Relaxed surfaces of ScTiP2 (R-3m)

Miller indices refer to the conventional cell with roughly a = 3.6 Å, c = 17.7 Å. A slab's termination, or an adsorbate's site, needn't be the most stable one. Unless it was free, the lattice is the bulk crystal's, which may come from another functional.

A (10-14) slab (8 P, 4 Sc and 4 Ti atoms), relaxed in RPBE:
16
Lattice="3.6499 0 0 0 7.3502 0 0 0 22.7683" pbc="T T F"
P 0 3.856 7.343
P 0 7.346 7.437
Sc 1.825 1.915 7.597
Ti 1.825 5.609 7.733
Ti 0 0.081 10.111
P 1.825 1.828 10.146
Sc 0 3.714 10.072
P 1.825 5.64 10.1
P 0 0.085 12.623
Ti 1.825 1.832 12.657
P 0 3.623 12.668
Sc 1.825 5.549 12.697
Ti 0 3.654 15.035
Sc 0 7.348 15.171
P 1.825 1.917 15.332
P 1.825 5.407 15.425

A (10-14) slab with H added as an adsorbate (1 H, 16 P, 8 Sc and 8 Ti atoms), relaxed in RPBE with the first 16 atoms held:
33
Lattice="7.2998 0 0 0 7.3502 0 0 0 22.7683" pbc="T T F"
P 0 3.856 6.093
P 3.65 3.856 6.093
P 0 7.346 6.187
P 3.65 7.346 6.187
Sc 1.825 1.915 6.347
Sc 5.475 1.915 6.347
Ti 1.825 5.609 6.483
Ti 5.475 5.609 6.483
Sc 0 3.714 8.822
Sc 3.65 3.714 8.822
Ti 0 0.081 8.861
Ti 3.65 0.081 8.861
P 1.825 1.828 8.896
P 5.475 1.828 8.896
P 1.825 5.64 8.85
P 5.475 5.64 8.85
P 0.004 0.085 11.365
P 3.645 0.086 11.364
Ti 1.824 1.84 11.411
Ti 5.475 1.851 11.422
P 0.006 3.636 11.412
P 3.644 3.635 11.412
Sc 1.825 5.552 11.391
Sc 5.475 5.553 11.447
Ti 3.712 3.613 13.771
Ti 7.237 3.613 13.772
Sc 3.669 0.037 13.895
Sc 7.279 0.038 13.896
P 1.825 1.924 14.108
P 5.474 1.901 14.096
P 5.474 5.41 14.189
P 1.826 5.372 14.354
H 1.826 5.49 15.788

A (10-14) slab with CO added as an adsorbate (1 C, 1 O, 16 P, 8 Sc and 8 Ti atoms), relaxed in RPBE with the first 16 atoms held:
34
Lattice="7.2998 0 0 0 7.3502 0 0 0 22.7683" pbc="T T F"
P 0 3.856 6.093
P 3.65 3.856 6.093
P 0 7.346 6.187
P 3.65 7.346 6.187
Sc 1.825 1.915 6.347
Sc 5.475 1.915 6.347
Ti 1.825 5.609 6.483
Ti 5.475 5.609 6.483
Sc 0 3.714 8.822
Sc 3.65 3.714 8.822
Ti 0 0.081 8.861
Ti 3.65 0.081 8.861
P 1.825 1.828 8.896
P 5.475 1.828 8.896
P 1.825 5.64 8.85
P 5.475 5.64 8.85
P 0 0.084 11.371
P 3.65 0.093 11.366
Ti 1.798 1.856 11.425
Ti 5.501 1.856 11.425
P 0 3.633 11.391
P 3.65 3.621 11.413
Sc 1.815 5.531 11.46
Sc 5.485 5.531 11.46
Ti 3.65 3.656 13.779
Ti 0 3.643 13.856
Sc 0 7.345 13.914
Sc 3.65 7.339 13.915
P 1.839 1.905 14.079
P 5.461 1.905 14.079
P 1.84 5.414 14.173
P 5.46 5.414 14.173
C 0 3.647 16.007
O 0 3.638 17.159

A (10-14) slab with CO added as an adsorbate (1 C, 1 O, 16 P, 8 Sc and 8 Ti atoms), relaxed in RPBE with the first 16 atoms held:
34
Lattice="7.2998 0 0 0 7.3502 0 0 0 22.7683" pbc="T T F"
P 0 3.856 6.093
P 3.65 3.856 6.093
P 0 7.346 6.187
P 3.65 7.346 6.187
Sc 1.825 1.915 6.347
Sc 5.475 1.915 6.347
Ti 1.825 5.609 6.483
Ti 5.475 5.609 6.483
Sc 0 3.714 8.822
Sc 3.65 3.714 8.822
Ti 0 0.081 8.861
Ti 3.65 0.081 8.861
P 1.825 1.828 8.896
P 5.475 1.828 8.896
P 1.825 5.64 8.85
P 5.475 5.64 8.85
P 0 0.077 11.366
P 3.65 0.084 11.37
Ti 1.812 1.819 11.411
Ti 5.489 1.819 11.411
P 0 3.622 11.415
P 3.65 3.618 11.417
Sc 1.82 5.553 11.45
Sc 5.481 5.553 11.45
Ti 0 3.646 13.78
Ti 3.651 3.653 13.782
Sc 3.65 7.345 13.912
Sc 0 7.344 13.975
P 1.831 1.92 14.079
P 5.469 1.92 14.079
P 1.833 5.393 14.171
P 5.468 5.394 14.171
C 0.013 7.304 16.351
O 0.023 7.282 17.495
